Relaxed structures: amorphous Zn66Sn25Al9 oxide

A learned potential made each cell by melting and quenching, and DFT then relaxed it at 0 K.

A cell of the glass, with its volume free (Al4O57Sn11Zn29), relaxed in r2SCAN+rVV10:
101
Lattice="10.8022 0 0 0 10.8022 0 0 0 10.8022" pbc="T T T"
O 1.693 9.715 0.028
Zn 1.219 0.81 0.13
O 0.326 6.983 0.277
O 2.652 2.015 0.388
O 3.683 7.05 0.37
Zn 9.47 5.939 0.552
Zn 0.028 8.87 0.586
O 5.584 2.046 0.702
O 7.674 5.197 0.857
Zn 4.099 0.915 1.086
O 4.396 9.826 1.159
O 8.377 2.399 1.345
O 10.49 4.358 1.351
O 2.752 4.666 1.575
Zn 1.074 5.723 1.649
O 7.126 9.928 1.613
Sn 4.201 6.036 2.013
O 0.605 1.865 2.078
Zn 6.549 2.881 2.13
O 5.804 7.388 2.181
Al 5.628 9.146 2.19
O 8.868 7.109 2.289
O 10.231 9.519 2.342
Zn 2.346 2.76 2.358
O 5.609 4.698 2.48
Sn 9.798 2.991 2.67
Sn 7.317 5.922 2.66
Zn 0.341 0.222 3.036
O 3.731 1.237 2.973
Zn 8.335 10.382 3.015
O 0.805 6.803 3.229
O 2.519 8.995 3.391
O 9.242 1.163 3.572
O 8.565 4.341 3.649
Sn 9.968 7.984 3.709
O 3.592 6.549 3.867
O 5.266 9.512 3.887
O 6.408 2.471 4.008
O 2.663 3.39 4.237
Al 2.045 7.545 4.228
Sn 3.46 10.477 4.217
Zn 4.557 2.557 4.347
O 1.476 0.461 4.543
O 6.746 6.319 4.538
O 8.461 9.152 4.536
Zn 5.283 7.661 4.608
O 10.639 2.931 4.951
Zn 6.858 4.003 5.008
Zn 3.144 5.036 5.245
O 9.712 6.631 5.223
Zn 9.719 4.644 5.314
O 0.587 8.463 5.286
Zn 9.39 1.433 5.417
Sn 1.697 2.192 5.609
O 3.785 1.225 5.692
O 4.851 4.254 5.912
O 2.05 6.598 5.897
Zn 7.93 6.85 5.943
O 3.183 9.605 6.226
Zn 1.125 10.037 6.192
Zn 7.914 9.824 6.328
Al 0.293 6.888 6.413
O 5.079 7.272 6.48
O 7.734 4.828 6.561
O 9.074 0.452 6.913
Zn 3.288 7.779 6.932
O 2.283 3.538 6.955
O 10.647 5.211 7.005
Zn 5.826 5.511 7.004
O 6.1 9.902 7.009
O 1.152 0.901 7.131
Sn 4.45 0.1 7.307
O 8.059 8.063 7.438
Zn 4.095 3.366 7.513
O 5.332 1.866 7.797
O 0.06 7.731 7.986
Zn 6.079 8.15 8.012
Zn 8.957 4.606 8.066
Zn 10.391 0.999 8.214
Zn 0.94 4.153 8.198
O 10.113 3.102 8.746
Al 9.243 7.724 8.714
O 5.751 6.226 8.791
O 2.994 7.77 8.818
O 3.849 10.686 9.174
O 8.866 6.123 9.342
O 7.509 3.551 9.423
O 4.481 3.854 9.42
O 2.068 5.152 9.397
Zn 1.25 6.953 9.403
Zn 3.941 5.994 9.459
Sn 5.891 2.372 9.616
O 7.487 0.932 9.741
O 5.871 8.824 9.854
Zn 7.006 5.529 9.964
O 9.081 8.903 10.051
O 10.264 0.817 10.158
Sn 8.983 2.369 10.277
Sn 3.569 9.031 10.324
Sn 7.407 9.881 10.44
Zn 2.813 3.769 10.532

A cell of the glass, with its volume free (Al4O57Sn11Zn29), relaxed in r2SCAN+rVV10:
101
Lattice="10.7242 0 0 0 10.7242 0 0 0 10.7242" pbc="T T T"
O 10.352 2.716 0.13
O 6.986 3.832 0.363
Sn 0.134 4.637 0.485
O 7.237 6.995 0.469
Zn 5.05 4.397 0.591
O 2.206 9.587 0.622
Zn 9.14 0.857 0.657
O 4.525 6.212 0.747
O 4.91 9.136 0.728
Zn 6.335 10.482 0.716
O 1.519 5.964 0.919
Zn 2.602 2.502 1.305
O 10.453 8.578 1.267
O 9.353 5.576 1.488
O 7.953 9.653 1.47
Sn 8.643 7.75 1.589
O 3.607 0.856 1.682
O 6.688 1.313 1.981
O 4.262 3.325 1.958
Zn 7.613 4.316 2.07
O 1.189 3.488 2.22
Sn 3.44 9.601 2.243
O 9.759 0.733 2.465
Zn 2.023 6.546 2.64
Zn 4.819 6.456 2.685
Zn 0.04 9.766 2.84
Zn 7.899 0.201 3.04
Sn 5.02 1.768 2.984
Zn 10.339 2.448 3.067
O 3.314 7.833 3.051
O 6.393 5.26 3.257
O 8.899 3.698 3.374
Zn 9.755 5.466 3.446
O 8.721 7.132 3.502
O 6.05 7.932 3.532
O 1.869 10.191 3.462
O 4.771 10.471 3.629
O 3.433 5.333 3.742
O 0.785 5.764 4.015
Sn 2.001 4.021 4.186
Zn 2.041 1.046 4.485
O 3.497 2.344 4.523
O 10.446 8.879 4.537
Sn 7.119 6.596 4.599
O 6.125 2.338 4.693
O 0.729 2.521 4.687
O 7.398 10.487 4.812
Zn 7.721 3.546 4.912
Sn 5.73 9.27 4.973
Zn 1.454 9.218 5.242
Zn 3.866 5.85 5.6
Zn 8.984 9.296 5.597
Zn 1.006 6.529 5.816
O 7.706 5.241 5.9
O 4.918 7.419 6.013
O 7.414 8.155 5.957
O 1.315 0.255 6.143
O 8.89 2.536 6.109
O 2.182 4.768 6.089
Sn 4.765 2.591 6.183
Zn 7.623 1.057 6.319
Zn 10.492 1.41 6.339
O 2.224 7.945 6.405
O 4.62 10.097 6.434
O 4.955 4.492 6.496
O 9.145 10.682 6.97
O 10.627 5.985 7.262
Zn 2.572 0.504 7.453
O 6.115 1.644 7.469
O 3.281 2.294 7.524
Zn 6.463 5.037 7.467
Sn 3.874 8.384 7.493
Zn 1.079 4.415 7.644
Zn 9.244 3.455 7.78
Zn 7.36 7.832 7.865
O 0.229 2.518 8.092
Zn 5.395 10.689 8.279
O 7.596 3.802 8.545
O 3.284 10.002 8.647
Al 10.275 6.933 8.709
O 9.055 8.216 8.704
O 5.85 8.85 8.655
Zn 9.115 10.187 8.803
O 6.573 6.326 8.854
O 3.838 7.106 9.008
Al 3.182 3.149 9.091
O 2.029 4.48 9.351
O 0.894 7.768 9.479
Sn 6.586 2.406 9.594
O 4.81 3.508 9.557
O 9.818 5.442 9.634
Al 0.525 1.743 9.687
O 8.094 0.975 9.799
O 0.031 0.005 9.945
Zn 7.864 5.367 10.045
Zn 2.398 6.419 10.005
O 5.383 0.829 10.053
O 2.289 1.89 10.069
Sn 5.458 7.516 10.249
Zn 3.49 0.114 10.424
Al 0.729 9.117 10.595

A cell of the glass, with its volume free (Al4O57Sn11Zn29), relaxed in r2SCAN+rVV10:
101
Lattice="10.6683 0 0 0 10.6683 0 0 0 10.6683" pbc="T T T"
Zn 8.734 2.772 0.018
O 3.757 8.852 0.009
Zn 1.14 2.259 0.054
O 7.377 7.221 0.098
O 2.584 0.706 0.324
Sn 10.006 10.206 0.326
Zn 8.706 5.815 0.683
Zn 5.808 6.113 0.766
O 5.9 0.326 1.014
O 4.426 2.739 1
Sn 1.343 6.277 1.134
O 2.73 4.908 1.209
O 10.154 7.037 1.311
Sn 2.227 9.514 1.395
O 8.357 9.962 1.366
Zn 5.005 9.32 1.784
O 8.365 2.256 1.935
O 1.164 2.458 1.949
Zn 7.483 8.336 1.885
O 0.428 10.134 2.013
Zn 3.134 1.555 2.089
O 6.391 4.705 2.188
O 5.335 7.352 2.226
O 2.247 7.708 2.204
O 9.058 4.603 2.413
Sn 7.284 0.591 2.548
Zn 10.222 3.042 2.723
Zn 4.802 3.551 2.786
Zn 2.129 4.011 2.832
O 3.463 10.335 2.754
Al 7.592 3.599 2.939
O 7.804 6.832 2.944
O 0.842 5.468 3.002
O 6.38 9.566 3.23
Al 6.025 6.095 3.348
Sn 9.716 6.379 3.309
O 6.274 2.181 3.418
O 3.211 2.668 3.737
Zn 3.108 6.809 3.731
O 4.399 5.284 3.753
Zn 10.479 10.077 3.852
O 8.681 0.284 4.082
O 10.263 8.136 4.255
O 10.602 3.065 4.651
O 7.757 3.886 4.692
Zn 5.731 8.339 4.705
Zn 3.212 10.172 4.802
Zn 1.668 2.051 4.869
O 1.308 0.127 4.988
O 3.77 8.297 4.979
O 6.397 6.442 5.066
Zn 5.797 1.986 5.326
O 2.167 5.87 5.261
O 9.294 5.976 5.351
Zn 3.645 4.592 5.574
Zn 0.688 4.66 5.62
Zn 8.968 2.589 5.674
Al 7.597 5.328 5.7
Al 8.007 10.47 5.653
O 6.717 9.32 6.016
O 4.463 0.481 6.135
Sn 9.825 7.783 6.206
O 7.426 1.346 6.284
O 4.96 3.404 6.29
O 2.153 3.145 6.422
Zn 2.624 7.455 6.414
O 9.43 9.755 6.437
Zn 0.382 0.196 6.783
O 0.857 8.001 7.166
O 9.866 1.798 7.293
Zn 3.619 2.143 7.287
O 7.481 4.689 7.324
O 0.125 4.788 7.488
Sn 5.415 9.869 7.475
O 3.316 6.114 7.712
O 8.708 7.119 7.776
O 1.832 0.83 7.95
Zn 0.773 2.788 7.892
O 3.412 8.93 7.919
Zn 5.918 3.905 7.953
Zn 8.226 1.215 8.217
Zn 9.085 5.072 8.309
Zn 1.738 5.234 8.432
O 5.737 8.018 8.435
O 7.213 10.187 8.548
O 4.577 2.985 8.947
O 4.643 0.381 8.959
Zn 0.422 7.955 9.043
Sn 7.657 8.27 9.047
Sn 3.937 7.296 9.204
Sn 2.761 10.351 9.244
O 7.22 2.276 9.542
O 1.778 3.515 9.452
O 9.474 8.87 9.626
O 1.731 6.726 9.851
O 4.751 5.667 9.995
O 9.22 4.514 10.117
O 1.17 9.413 10.215
O 10.078 1.357 10.256
Sn 5.465 1.684 10.287
Zn 3.547 4.055 10.318

A cell of the glass, with its volume free (Al4O57Sn11Zn29), relaxed in r2SCAN+rVV10:
101
Lattice="10.7188 0 0 0 10.7188 0 0 0 10.7188" pbc="T T T"
O 5.94 9.615 0.04
O 2.754 2.577 0.102
O 6.707 6.565 0.133
O 1.638 0.063 0.346
Sn 4.787 2.22 0.367
Sn 10.528 9.695 0.444
O 8.592 8.835 0.644
Zn 2.663 9.059 0.675
Zn 5.309 7.9 0.757
Sn 7.498 10.7 0.76
O 4.751 4.461 0.88
Zn 8.051 3.236 1.147
O 6.666 1.843 1.232
Zn 10.696 4.192 1.174
Zn 2.814 4.834 1.186
O 9.412 0.535 1.272
Zn 1.989 1.656 1.709
O 4.036 1.512 2.153
O 0.464 8.948 2.226
O 9.73 3.021 2.461
Zn 5.708 5.284 2.521
O 3.457 9.425 2.478
O 6.82 10.118 2.545
O 0.026 5.608 2.634
O 5.59 7.226 2.568
O 2.036 3.57 2.725
O 7.381 4.287 2.714
O 2.842 6.12 2.695
Zn 10.273 7.489 2.896
Zn 7.209 8.326 2.944
Zn 4.976 10.653 2.853
O 1.022 0.957 3.23
Sn 9.775 1.187 3.199
Zn 3.815 7.64 3.302
Zn 9.07 4.847 3.438
Zn 1.773 9.873 3.392
O 8.527 7.001 3.484
Zn 3.552 2.726 3.676
Zn 6.621 2.73 3.682
O 5.037 3.95 3.864
Sn 1.579 5.161 3.925
O 9.174 10.22 4.166
O 5.822 1.014 4.394
O 8.322 1.941 4.613
O 0.985 6.822 5.023
Zn 7.549 7.083 5.104
O 3.493 7.969 5.134
O 6.705 8.952 5.056
O 10.197 4.563 5.168
Sn 7.46 0.072 5.302
O 1.485 9.688 5.3
O 3.088 1.908 5.487
Zn 4.849 5.021 5.466
O 2.743 4.672 5.566
Zn 10.313 9.949 5.747
O 5.884 6.508 5.877
Zn 4.875 1.423 6.045
Zn 9.583 2.883 5.954
Al 1.963 8.074 5.979
Zn 5.094 8.411 5.987
Zn 1.761 0.725 6.247
O 10.629 1.289 6.482
Sn 10.404 6.181 6.463
Al 3.194 3.334 6.619
O 4.991 3.378 6.712
O 8.551 6.791 6.699
O 0.05 8.22 6.918
O 8.684 10.298 6.894
O 6.185 0.517 7.043
O 8.512 2.677 7.602
Zn 6.633 6.709 7.664
O 2.375 7.591 7.663
Zn 6.634 3.083 7.812
Zn 9.022 8.538 7.893
O 4.757 8.877 7.862
O 2.142 10.571 7.962
O 2.444 2.867 8.086
O 0.042 5.127 8.083
Sn 9.454 1.021 8.309
O 7.151 4.998 8.439
O 4.702 6.092 8.543
Zn 1.143 8.987 8.493
Al 3.806 7.595 8.662
O 7.232 8.367 8.714
Sn 5.93 10.212 8.802
Zn 8.972 4.9 9.003
Zn 1 3.754 9.076
O 10.103 9.976 9.152
Sn 2.262 1.209 9.374
O 0.263 1.928 9.356
O 7.659 0.54 9.491
O 9.34 6.893 9.515
O 4.374 0.754 9.64
O 5.745 3.125 9.577
Sn 5.721 5.09 9.893
Zn 0.43 6.493 10.007
Al 7.947 7.646 10.211
O 1.039 8.27 10.35
O 3.735 7.847 10.397
O 1.323 4.942 10.647
O 9.193 4.074 10.677

A cell of the glass, with its volume free (Al4O57Sn11Zn29), relaxed in r2SCAN+rVV10:
101
Lattice="10.6903 0 0 0 10.6903 0 0 0 10.6903" pbc="T T T"
O 9.538 9.294 0.102
O 2.99 1.501 0.171
Sn 3.103 7.825 0.173
O 10.497 1.356 0.385
O 1.346 6.65 0.604
O 1.69 9.243 0.704
O 8.905 6.398 0.869
Zn 4.344 2.597 1.02
O 7.614 3.685 1.067
O 3.839 6.089 1.113
O 4.213 9.295 1.232
Zn 2.824 0.029 1.324
Zn 6.122 10.314 1.301
O 8.145 0.477 1.582
Sn 1.986 4.995 1.617
O 6.729 8.443 1.585
Zn 8.578 8.066 1.772
O 0.093 4.211 1.903
Zn 9.893 10.311 2.023
O 5.431 1.31 2.112
Zn 10.385 2.361 2.104
Sn 8.737 4.923 2.188
Zn 0.927 7.752 2.239
Zn 7.342 2.09 2.363
O 3.585 3.871 2.415
Zn 4.893 5.43 2.749
O 10.046 8.584 2.875
O 6.829 5.628 3.051
Zn 4.042 8.741 3.07
O 0.136 0.83 3.225
O 2.992 0.916 3.239
O 8.811 3.033 3.319
O 1.715 6.104 3.274
Zn 6.41 7.628 3.408
O 2.104 8.822 3.562
Al 4.833 0.841 3.788
O 4.556 7.039 3.837
O 9.332 5.89 3.857
Zn 2.969 2.988 4.041
Sn 1.532 10.596 4.241
O 6.685 1.052 4.329
O 7.704 8.691 4.335
O 4.76 9.893 4.461
Zn 0.349 5.305 4.59
Zn 2.631 7.084 4.687
Zn 9.565 7.9 4.754
O 4.528 2.238 4.874
Zn 7.697 5.61 4.909
O 1.574 3.782 4.972
Zn 9.492 2.702 5.084
Sn 7.875 10.431 5.304
O 0.507 7.09 5.537
O 9.821 9.951 5.484
O 6.515 4.396 5.819
Sn 6.233 2.465 5.899
O 1.947 10.402 6.143
O 0.177 1.737 6.226
Zn 4.484 9.036 6.159
O 8.119 1.774 6.266
O 9.894 4.263 6.265
O 8.206 6.821 6.399
O 3.072 7.502 6.519
Sn 1.059 3.466 6.903
O 7.021 9.73 6.934
O 5.598 7.363 7.089
Sn 0.122 10.599 7.155
Al 7.232 7.996 7.31
Sn 1.153 7.146 7.416
Zn 6.192 5.391 7.456
O 1.737 5.197 7.612
Zn 8.998 5.406 7.602
Zn 3.04 0.566 7.704
O 5.49 1.986 7.666
O 4.319 9.926 7.855
Zn 8.996 2.331 8.004
O 2.579 2.479 8.002
Al 4.076 7.068 8.032
O 0.201 8.791 8.022
Zn 5.953 0.147 8.333
O 4.419 5.266 8.278
O 9.299 0.367 8.371
Zn 4.26 3.318 8.473
O 0.008 3.171 8.723
O 7.514 4.685 8.728
O 10.339 6.309 8.706
O 1.341 0.338 8.83
O 2.518 7.457 8.956
O 7.69 7.782 8.961
Zn 0.899 5.131 9.5
O 7.829 2.102 9.558
O 4.83 7.438 9.751
Zn 0.605 9.459 9.838
Sn 1.332 2.095 9.885
Zn 9.28 7.36 9.902
Al 7.121 3.592 10.065
O 6.672 10.32 10.055
Zn 4.784 5.445 10.235
Sn 8.597 0.384 10.258
O 5.317 3.569 10.273
Zn 6.459 8.291 10.305
O 2.006 3.975 10.53

A cell of the glass, with its volume free (Al4O57Sn11Zn29), relaxed in r2SCAN+rVV10:
101
Lattice="10.7269 0 0 0 10.7269 0 0 0 10.7269" pbc="T T T"
O 1.286 5.331 0.099
O 4.118 7.42 0.078
Sn 8.36 8.491 0.133
O 7.171 10.379 0.088
Zn 4.214 2.3 0.216
O 7.015 4.722 0.258
Zn 5.83 6.514 0.436
Sn 3.777 9.414 0.381
O 9.946 9.99 0.436
Zn 1.565 1.241 0.6
O 9.16 2.332 0.642
O 9.293 6.567 0.599
Zn 9.145 4.399 0.717
Zn 2.436 6.805 0.803
O 4.325 0.541 0.985
O 6.115 2.391 1.015
Al 9.534 0.795 1.373
O 2.429 2.83 1.378
Sn 6.237 0.481 1.842
O 2.579 8.875 1.913
Zn 1.396 4.416 1.958
Zn 0.685 9.423 2.027
Sn 6.404 4.11 2.068
O 8.271 8.385 2.121
O 0.43 0.672 2.183
O 5.454 9.354 2.207
O 10.277 4.65 2.353
O 5.99 6.161 2.385
O 8.225 0.485 2.516
Zn 9.653 6.957 2.497
O 2.52 5.884 2.705
Zn 3.399 2.399 2.984
Zn 6.653 8.064 3.028
O 4.719 3.852 3.141
O 0.49 7.907 3.188
Zn 3.83 9.515 3.342
O 7.757 3.735 3.454
Zn 4.405 5.86 3.554
O 3.389 0.581 3.664
O 6.113 1.391 3.724
Al 2.015 7.233 3.77
Al 9.522 4.261 3.903
Zn 0.712 1.502 3.992
O 9.811 2.472 4.075
Sn 8.039 1.613 4.222
O 8.975 6.094 4.159
O 3.712 7.729 4.209
O 2.217 2.754 4.577
Zn 5.647 3.212 4.827
O 6.616 8.187 5.011
Zn 7.292 6.36 5.098
O 5.72 5.227 5.296
O 10.6 4.602 5.406
O 1.533 6.707 5.415
O 1.157 0.461 5.579
Sn 3.133 1.019 5.591
Zn 1.781 4.318 5.615
O 8.543 0.364 5.77
Sn 10.217 6.597 5.822
Zn 4.803 8.462 5.753
O 9.691 8.471 5.947
O 7.58 2.725 5.983
O 4.672 2.26 6.123
Zn 7.916 9.243 6.139
O 3.981 10.08 6.287
Zn 0.234 9.783 6.449
O 8.489 5.818 6.795
Zn 7.226 4.396 6.851
Zn 4.677 5.586 6.906
Al 8.598 1.63 7.02
O 3.027 4.526 7.057
Zn 2.219 7.151 7.285
O 10.023 2.582 7.4
O 4.254 7.367 7.368
Zn 9.942 4.473 7.505
O 2.763 1.43 7.656
O 6.805 9.476 7.704
Zn 0.867 1.503 7.819
O 0.447 6.162 7.777
O 1.619 8.957 7.791
Sn 4.127 2.989 7.922
O 10.333 0.03 8.149
O 5.797 4.285 8.086
Zn 3.186 10.145 8.086
O 7.846 1.653 8.64
Zn 5.589 8.058 8.605
Sn 6.445 0.168 9.012
O 5.289 1.775 9.147
O 9.529 8.17 9.192
O 4.686 9.748 9.303
Sn 0.421 9.461 9.442
Zn 9.643 2.422 9.518
O 9.614 4.546 9.469
O 0.851 2.16 9.735
Zn 6.635 3.285 9.683
O 3.682 3.696 9.745
Sn 10.557 6.384 9.753
Zn 1.816 3.745 10.002
O 6.81 7.602 9.987
O 2.121 10.395 10.236
O 1.113 7.839 10.432
